Relaxed point defects in Ba4Ta2O9 (P63/m)

Each is one defect in a periodic cell, named by the atoms that it adds and removes. Nearby atoms may have rearranged, and its site needn't be the most stable one. Unless it was free, the lattice is the bulk crystal's, which may come from another functional.

One interstitial Ag atom (AgBa24O54Ta12, net moment 1 μB), relaxed in r2SCAN with the lattice free:
91
Lattice="-9.1323 -5.2726 0 9.1323 -5.2726 0 0 -0.0001 16.6535" pbc="T T T"
Ag -6.088 -3.518 0.523
O -2.617 -7.151 1.71
O 1.216 -4.7 1.704
O 7.295 -4.708 1.71
O -1.631 -3.98 1.704
O 4.455 -3.969 1.71
O 0.416 -1.875 1.704
Ba -6.095 -7.015 2.216
Ba 0.019 -7.037 2.216
Ba -3.056 -1.776 2.216
O 1.451 -9.292 2.352
O 3.407 -7.161 2.352
O -4.858 -4.648 2.352
Ta 0 -3.518 2.535
Ta 6.088 -3.518 2.549
Ta -6.088 -3.518 3.351
O -0.229 -5.042 4.047
O 1.434 -2.955 4.047
O -1.205 -2.558 4.047
O -1.614 -8.204 4.062
O -4.267 -7.846 4.062
Ba -2.939 -5.333 4.116
Ba 3.041 -5.156 4.116
O 5.882 -5.05 4.062
Ba -0.102 -0.066 4.116
O 2.008 -7.67 4.749
O -6.541 -4.976 4.749
O -4.599 -3.181 4.749
Ta 0 -3.518 5.54
Ta 6.088 -3.518 5.551
Ba -0.129 -6.951 6.177
Ba 3.038 -1.914 6.177
Ba -2.908 -1.69 6.177
Ta -6.088 -3.518 6.313
O -2.876 -7.104 6.394
O 1.305 -4.598 6.39
O 7.465 -4.507 6.394
O 4.544 -4.216 6.394
O -1.587 -4.108 6.39
O 0.283 -1.848 6.39
O 1.444 -8.61 7.281
O 4.001 -7.495 7.281
O -5.444 -4.995 7.281
Ba -9.11 -5.274 8.325
Ba -3.057 -5.257 8.325
Ba 3.035 -5.296 8.325
Ba -6.088 -3.518 10.039
O -0.427 -8.681 10.11
O -4.447 -6.58 10.11
O 1.621 -6.539 10.124
O -7.327 -5.877 10.124
O -1.222 -5.867 10.068
O 4.875 -5.839 10.11
O -3.426 -3.411 10.124
O 2.645 -3.402 10.068
O -1.423 -1.286 10.068
Ba 0 -3.518 10.55
Ba 6.088 -3.518 10.561
Ta -0.008 -7.041 10.948
Ta 6.085 -7.022 10.948
Ta 3.055 -1.764 10.948
O 1.106 -8.028 12.422
O 4.675 -7.494 12.422
O -5.78 -5.579 12.422
O 0.233 -5.495 12.441
Ba 3.017 -5.285 12.419
Ba -3.038 -5.247 12.419
O -1.828 -2.732 12.441
O 1.596 -2.328 12.441
Ba 0.022 -0.023 12.419
O -1.496 -7.509 12.452
O 6.425 -5.5 12.452
O 4.204 -2.818 12.452
Ta -0.036 -7.007 13.942
Ta 3.039 -1.805 13.942
Ta -3.003 -1.743 13.942
Ba -6.088 -3.518 14.043
Ba 0 -3.518 14.397
Ba 6.088 -3.518 14.38
O 1.608 -6.506 14.723
O -7.349 -5.904 14.723
O -3.391 -3.417 14.723
O -0.42 -8.649 14.804
O -4.479 -6.59 14.804
O -1.246 -5.852 14.836
O 4.9 -5.861 14.804
O 2.644 -3.431 14.836
O -1.397 -1.272 14.836
Ba 0.06 -10.502 16.566
Ba 3.055 -5.351 16.566
Ba -3.114 -5.247 16.566

One interstitial H atom (Ba24HO54Ta12, net moment 1 μB), relaxed in r2SCAN with the lattice free:
91
Lattice="9.1572 5.2656 0.0113 -0.0122 10.5524 0.0263 -0.0031 0.0415 16.4854" pbc="T T T"
O 6.646 8.607 1.635
O 4.529 6.583 1.725
O 1.467 1.239 1.834
O 3.485 3.371 1.799
O 7.35 5.783 1.792
O 1.251 5.884 1.755
O 0.428 8.686 1.752
O 7.546 11.852 1.766
O 4.3 11.096 1.883
Ba 0.089 3.52 2.132
Ba 3.059 8.768 2.21
Ba 6.114 14.056 2.235
Ta 0.015 7.043 2.599
Ta 6.165 7.032 2.569
Ta 3.077 12.291 2.699
O 4.991 8.064 4.046
O 1.928 2.774 4.141
Ba 3.088 5.282 4.121
O 5.824 5.521 4.1
O 7.603 7.538 4.061
O 1.488 7.554 4.101
Ba 0.021 10.554 4.101
Ba 6.144 10.557 4.134
O 8.887 10.798 4.096
O 8.017 13.325 4.114
O 2.774 10.797 4.214
O 4.547 12.802 4.174
Ta 6.121 7.038 5.559
Ta 0.033 7.051 5.588
Ta 3.084 12.322 5.683
Ba 0.018 3.518 5.975
Ba 3.085 8.816 6.075
Ba 6.137 14.074 6.083
O 1.237 5.852 6.419
O 7.35 5.884 6.42
O 4.492 6.595 6.411
O 0.448 8.687 6.445
O 6.534 8.694 6.389
O 7.562 11.85 6.449
O 1.468 1.367 6.526
O 3.541 3.426 6.455
O 4.283 11.15 6.556
Ba 3.057 5.289 8.217
Ba -0.01 10.563 8.241
Ba 6.193 10.517 8.264
O 4.979 4.703 9.892
O 4.653 9.202 9.92
O 1.583 3.993 10.018
O 2.591 7.133 10.007
O 1.846 9.983 9.99
O 5.708 12.412 10.001
O 7.788 14.456 10.017
O 8.762 7.091 10.144
O 7.873 9.866 10.245
Ba 6.13 7.064 10.445
Ba 3.077 12.302 10.375
Ba -0.007 6.966 10.478
Ta 3.049 8.78 10.818
Ta 6.12 14.068 10.823
Ta 0.057 3.455 10.994
O 4.662 3.017 12.263
O 6.398 5.04 12.269
Ba 3.057 5.278 12.347
O 4.223 7.778 12.308
O 1.586 8.288 12.328
O 3.361 10.295 12.306
Ba 0.012 10.536 12.272
O 1.237 2.487 12.374
Ba 6.129 10.551 12.42
O 7.281 13.07 12.379
O 0.344 5.001 12.463
O 7.735 8.183 12.583
Ta 6.102 3.544 13.782
Ta 3.045 8.806 13.806
Ta 9.119 8.882 13.989
Ba 3.048 12.324 14.211
Ba 6.016 6.997 14.27
Ba -0.01 7.148 14.338
O 4.798 4.681 14.562
O 2.668 7.148 14.645
O 4.671 9.281 14.654
O 1.81 9.961 14.655
O 7.927 10.187 14.741
O 5.687 12.479 14.684
O 7.665 14.688 14.686
O 1.609 3.857 14.846
O 8.257 7.724 15.621
H 7.733 8.26 16.242
Ba 0.033 0.09 16.452
Ba 3.079 5.284 16.471
Ba 6.044 10.633 16.482

One interstitial F atom (Ba24FO54Ta12, net moment 1 μB), relaxed in r2SCAN with the lattice free:
91
Lattice="-9.2048 -5.3238 -0.0056 9.1988 -5.3134 -0.0345 -0.0258 0.0598 16.1247" pbc="T T T"
Ba -3.197 -5.453 0.003
Ba 3.132 -5.175 0.007
Ba 0.171 -0.21 0.001
O -2.68 -7.955 0.762
Ba 0.056 -7.187 1.248
O 3.366 -7.384 1.524
O -1.565 -4.231 1.647
O 0.65 -2.168 1.593
O 1.403 -9.472 1.796
O 7.385 -5.164 1.782
O 1.244 -4.963 1.831
O -4.932 -4.853 1.863
Ba -3.12 -2.04 1.885
O 4.489 -4.217 2.009
Ta 6.302 -3.692 2.306
Ta 0.02 -3.685 2.546
Ta -6.155 -3.594 2.614
Ba 3.163 -1.85 2.608
O -1.355 -8.1 3.283
O -3.549 -7.672 3.68
O -1.213 -2.565 3.859
Ba 0.006 -0.117 3.859
Ba 3.014 -5.386 3.975
O -4.644 -2.961 3.957
O 1.937 -7.904 4.065
O -0.268 -5.015 4.148
O 1.411 -3.053 4.069
Ba -2.99 -5.138 4.183
O -6.398 -5.055 4.263
O 6.056 -4.912 4.271
Ta 0.037 -3.485 5.54
Ta 3.107 -8.756 5.564
F -1.068 -9.39 5.736
Ba 0.031 -7.054 5.729
Ta 5.908 -3.539 5.666
O 4.052 -3.394 5.767
Ba -3.025 -1.764 5.898
O -2.598 -7.173 6.205
O 3.548 -7.013 6.197
O -1.65 -3.915 6.32
O 0.232 -1.718 6.27
O -4.722 -4.476 6.41
O 1.123 -4.588 6.573
O 1.712 -9.185 6.743
Ba -6.369 -6.658 6.718
O 6.024 -4.625 7.21
Ba 3.306 -5.121 7.929
Ba 8.836 -5.137 7.977
Ba -2.924 -5.329 8.054
O -4.672 -6.916 9.22
O -7.358 -5.98 9.336
O 2.47 -3.466 9.709
Ba 2.93 -8.829 9.84
O 1.551 -6.542 9.751
O -1.551 -1.324 9.787
O -0.397 -8.735 9.909
O 4.774 -5.963 9.933
O -3.601 -3.464 9.884
O -1.331 -5.939 9.969
Ba 6.122 -3.601 10.149
Ba -0.047 -3.536 10.095
Ta 3.023 -1.768 10.356
Ta 0.018 -7.058 10.704
Ta -3.131 -1.818 10.712
O -5.841 -5.551 11.71
O 4.213 -2.729 11.845
O 1.557 -2.179 11.928
Ba 3.061 -5.281 12.005
O 1.194 -8.054 12.14
O 6.443 -5.55 12.128
Ba -3.071 -5.267 12.067
O -1.934 -2.819 12.136
Ba -0.026 0.039 12.115
O 0.316 -5.524 12.171
O -1.425 -7.563 12.289
O 4.683 -7.531 12.257
Ta -6.136 -7.035 13.316
Ta 0.054 -7.035 13.672
Ta 6.163 -6.996 13.651
Ba -6.089 -3.487 13.989
Ba 0.016 -3.512 13.979
O -4.493 -6.456 14.096
Ba -2.991 -8.741 14.168
O -7.321 -5.818 14.16
O 2.728 -3.323 14.238
O -1.303 -1.281 14.354
O 1.731 -6.594 14.473
O 5.115 -5.773 14.624
O -3.429 -3.286 14.63
O -0.295 -8.615 14.659
O -1.049 -5.85 14.662

One interstitial N atom (Ba24NO54Ta12, net moment 1 μB), relaxed in r2SCAN with the lattice free:
91
Lattice="-9.1576 -5.3 0.0184 9.1504 -5.2875 -0.001 -0.0176 -0.0272 16.5059" pbc="T T T"
Ba -0.042 -10.555 0.042
O -2.367 -7.843 0.954
O -4.938 -4.625 1.72
O -1.521 -4.038 1.725
O 0.546 -1.919 1.732
O 1.335 -9.253 1.858
N -2.992 -7.104 1.918
O 3.35 -7.147 1.858
O 7.31 -5.057 1.941
O 1.293 -4.725 1.873
O 4.457 -4.083 1.868
Ba 0.03 -6.986 2.225
Ba -3.114 -1.967 2.159
Ba -5.999 -7.066 2.267
Ta 0.058 -3.495 2.625
Ta 2.991 -8.829 2.659
Ta 6.131 -3.753 2.674
O -1.619 -8.294 3.997
Ba 3.023 -5.303 4.073
O -6.395 -5.051 4.125
O -4.638 -3.038 4.139
O -1.161 -2.536 4.065
Ba 0.003 -0.019 4.112
O 1.877 -7.807 4.208
Ba -3.043 -5.295 4.249
O -0.278 -5.062 4.159
O 5.739 -5.032 4.19
O 1.465 -3.019 4.158
O -4.282 -7.848 4.273
Ta -0.018 -3.559 5.619
Ta -3.09 -8.731 5.674
Ta -6.054 -3.534 5.651
Ba 6.151 -6.99 6.037
Ba 0.058 -7.098 6.086
Ba 2.981 -1.757 6.105
O 7.396 -4.62 6.349
O -2.529 -7.096 6.421
O -4.852 -4.768 6.436
O -1.675 -3.971 6.435
O 0.341 -1.883 6.443
O 1.497 -9.309 6.539
O 3.544 -7.202 6.517
O 1.191 -4.697 6.519
O 4.589 -3.859 6.72
Ba -0.042 -10.577 8.263
Ba -3.055 -5.283 8.275
Ba 3.05 -5.302 8.284
O -0.485 -8.68 10.018
O 1.595 -6.622 10.006
O -7.327 -5.88 10.03
O -1.449 -1.325 10.03
O -4.483 -6.595 10.061
O 4.86 -5.886 10.081
O -1.226 -5.838 10.053
O -3.5 -3.422 10.081
O 2.63 -3.401 10.053
Ba 3.023 -8.813 10.46
Ba 0.003 -3.52 10.465
Ba 6.061 -3.538 10.472
Ta -0.03 -7.054 10.873
Ta 6.09 -7.065 10.91
Ta -6.117 -7.046 10.9
Ba -0.024 -10.575 12.422
O 1.143 -8.075 12.354
O -1.479 -7.541 12.378
O 4.62 -7.538 12.422
O -5.836 -5.531 12.382
O 0.309 -5.536 12.366
O 6.398 -5.531 12.387
Ba -3.07 -5.291 12.36
Ba 3.049 -5.278 12.396
O -1.909 -2.786 12.4
O 4.198 -2.765 12.388
O 1.57 -2.254 12.377
Ta -6.136 -7.059 13.89
Ta 0.005 -7.049 13.857
Ta 6.078 -7.013 13.896
Ba 3.026 -8.842 14.308
Ba -0.015 -3.513 14.301
Ba -3.045 -8.757 14.372
O -0.394 -8.698 14.697
O -4.508 -6.559 14.72
O 1.641 -6.596 14.697
O -7.358 -5.88 14.724
O -1.21 -5.861 14.691
O 4.913 -5.791 14.743
O 2.619 -3.392 14.732
O -1.42 -1.303 14.718
O -3.516 -3.34 14.786
Ba -3.049 -5.266 16.451
Ba 3.037 -5.303 16.508

One interstitial Fe atom (Ba24FeO54Ta12, net moment 2 μB), relaxed in r2SCAN with the lattice free:
91
Lattice="-9.1492 -5.3038 0.0482 9.1404 -5.289 -0.0558 -0.0949 0.0112 16.5956" pbc="T T T"
Ba -3.019 -5.298 0.015
O 1.469 -9.253 1.682
O 1.174 -4.752 1.729
O 7.291 -4.64 1.73
O 3.521 -7.16 1.756
O -4.846 -4.705 1.789
O -1.646 -3.981 1.812
O 4.434 -3.911 1.787
O 0.394 -1.901 1.757
O -2.651 -7.135 1.884
Ba -0.007 -7.099 2.193
Ba -6.121 -7.017 2.194
Ba -3.004 -1.745 2.213
Ta 0.016 -3.552 2.614
Ta -6.062 -3.52 2.627
Ta -3.073 -8.807 2.678
O 5.766 -5.06 4.043
O 1.915 -7.852 4.061
Ba -3.031 -5.294 4.082
Ba 3.062 -5.3 4.098
O -6.358 -5.087 4.093
O -0.278 -5.056 4.098
O -4.61 -3.049 4.147
O 1.48 -3.024 4.067
O -1.15 -2.536 4.148
O -1.574 -8.362 4.184
Ba 0.027 -0.048 4.161
O -4.145 -7.815 4.257
Ta 6.167 -3.666 5.609
Ta -6.084 -3.625 5.623
Ta 0.012 -3.533 5.61
Ba 0.156 -7.044 5.959
Ba 3.085 -1.84 6.015
Ba -3.106 -1.895 6.071
O 7.347 -4.992 6.228
O 1.436 -9.442 6.367
O -4.825 -4.787 6.429
O 1.31 -4.686 6.375
O 4.526 -4.114 6.434
O 3.376 -7.275 6.477
O -1.573 -4.039 6.503
O 0.471 -1.921 6.47
O -2.454 -7.429 6.74
Ba -0.06 -0.023 8.242
Fe -1.571 -7.935 8.298
Ba 3.004 -5.283 8.275
Ba -3.072 -5.253 8.363
O -0.688 -8.44 9.857
O 1.482 -6.451 10.116
O -3.604 -3.356 10.135
O 2.631 -3.291 10.072
O -1.56 -1.238 10.102
O -4.578 -6.427 10.231
O 4.698 -5.879 10.174
O -7.457 -5.794 10.223
O -1.34 -5.573 10.322
Ba 2.923 -8.726 10.535
Ba -0.027 -3.382 10.534
Ba 5.852 -3.521 10.59
Ta 5.995 -7.033 10.939
Ta -0.159 -6.899 10.941
Ta -6.198 -6.956 11.03
O 1.004 -8.055 12.34
O -1.567 -7.508 12.413
Ba -3.16 -5.229 12.444
O 4.528 -7.542 12.482
O 0.242 -5.506 12.506
O 6.285 -5.51 12.451
Ba 2.945 -5.266 12.451
Ba 9.039 -5.272 12.467
O -1.982 -2.741 12.457
O 4.092 -2.714 12.488
O 1.477 -2.228 12.458
O -5.924 -5.494 12.56
Ta -0.069 -7.063 13.919
Ta 5.992 -7.014 13.935
Ta 2.929 -1.757 13.978
Ba -3.135 -8.771 14.404
Ba -0.129 -3.532 14.392
Ba -6.161 -3.563 14.46
O -0.491 -8.734 14.713
O 1.574 -6.656 14.763
O -1.284 -5.926 14.82
O 4.833 -5.814 14.821
O -3.527 -3.376 14.848
O 2.486 -3.406 14.793
O -1.487 -1.296 14.793
O -4.611 -6.617 14.915
O -7.436 -5.876 14.864
Ba 9.026 -5.268 16.534
Ba 2.956 -5.277 16.572

One interstitial Be atom (Ba24BeO54Ta12), relaxed in r2SCAN with the lattice free:
91
Lattice="-0.0289 -10.5991 0.1514 9.3175 -5.2747 0.0036 -0.1362 -0.2427 15.7646" pbc="T T T"
Ba 5.988 -10.435 0.148
Ba 9.282 -12.195 0.98
O 1.906 -8.852 0.994
Ba 6.369 -6.701 1.26
O 1.213 -4.275 1.508
O 4.716 -3.712 1.59
O 7.678 -14.819 1.721
O 7.677 -8.938 1.719
O 3.886 -6.926 1.778
O 6.648 -12.212 1.968
O 4.371 -9.786 2.168
O 0.366 -1.589 2.167
Ta 3.009 -8.473 2.47
Ta -0.013 -3.396 2.606
Ta 6.285 -13.947 2.658
Ba 3.076 -12.115 2.786
O 1.469 -7.232 3.258
O 9.019 -10.499 3.663
Ba 3.396 -5.145 3.664
O 6.161 -5.082 3.708
O 2.269 -9.838 3.837
Ba 6.401 -10.685 4.013
Ba 9.078 -15.515 4.123
Be 0.72 -6.285 4.166
O 4.927 -13.279 4.264
O 1.477 -3.237 4.264
O 7.469 -13.423 4.38
O 8.216 -8.114 4.443
O 3.945 -7.921 4.41
Ta 0.039 -4.04 5.548
Ta 6.163 -3.673 5.487
Ta 3.069 -9.182 5.643
O 1.128 -5.747 5.63
Ba 6.093 -7.094 5.653
O 4.049 -10.759 5.775
O 4.602 -4.691 6.031
O 7.485 -4.885 6.186
O 7.809 -10.118 6.313
O 1.329 -9.283 6.375
Ba 3.148 -2.372 6.583
O 6.134 -13.018 7.014
O 0.607 -3.057 7.033
O 3.986 -8.311 7.088
Ba 8.87 -12.615 7.318
Ba 3.084 -5.878 7.801
Ba 5.784 -10.502 7.95
Ba -0.037 -0.425 7.893
O 2.293 -11.347 8.985
O 2.928 -3.547 9.103
O 7.873 -11.404 9.529
O 1.392 -6.639 9.492
O 8.883 -14.246 9.551
O 4.87 -12.099 9.69
O 7.729 -6.871 9.665
O 4.859 -6.123 9.692
Ba -0.028 -3.872 9.745
Ba 6.152 -3.711 9.717
O 5.615 -8.921 9.92
Ba 2.925 -8.91 9.994
Ta 3.101 -12.524 10.248
Ta 9.129 -12.528 10.602
Ta 6.109 -7.229 10.602
O 1.558 -2.384 11.345
O 3.258 -11.014 11.721
Ba 2.939 -5.412 11.748
O 4.147 -2.971 11.697
Ba 6.05 -10.8 11.824
O 7.542 -13.131 11.862
O 1.152 -8.305 11.899
O 0.126 -5.559 11.866
Ba 9.112 -15.996 11.967
O 6.474 -5.72 12.012
O 7.146 -8.264 12.148
O 4.553 -7.568 12.135
Ta 2.91 -12.523 13.184
Ta 9.129 -12.51 13.217
Ta 6.024 -7.178 13.55
Ba 9.133 -9.078 13.801
O 2.455 -3.578 13.824
Ba 6.111 -14.112 13.851
O 1.533 -11.426 13.905
Ba 2.779 -8.957 13.931
O 8.787 -14.178 14.232
O 4.403 -11.965 14.184
O 7.825 -11.411 14.273
O 1.381 -6.687 14.285
O 5.17 -5.756 14.481
O 5.304 -8.56 14.627
O 7.655 -7.02 14.564
Ba 3 -5.274 15.695
Ba 0.05 -10.855 15.886
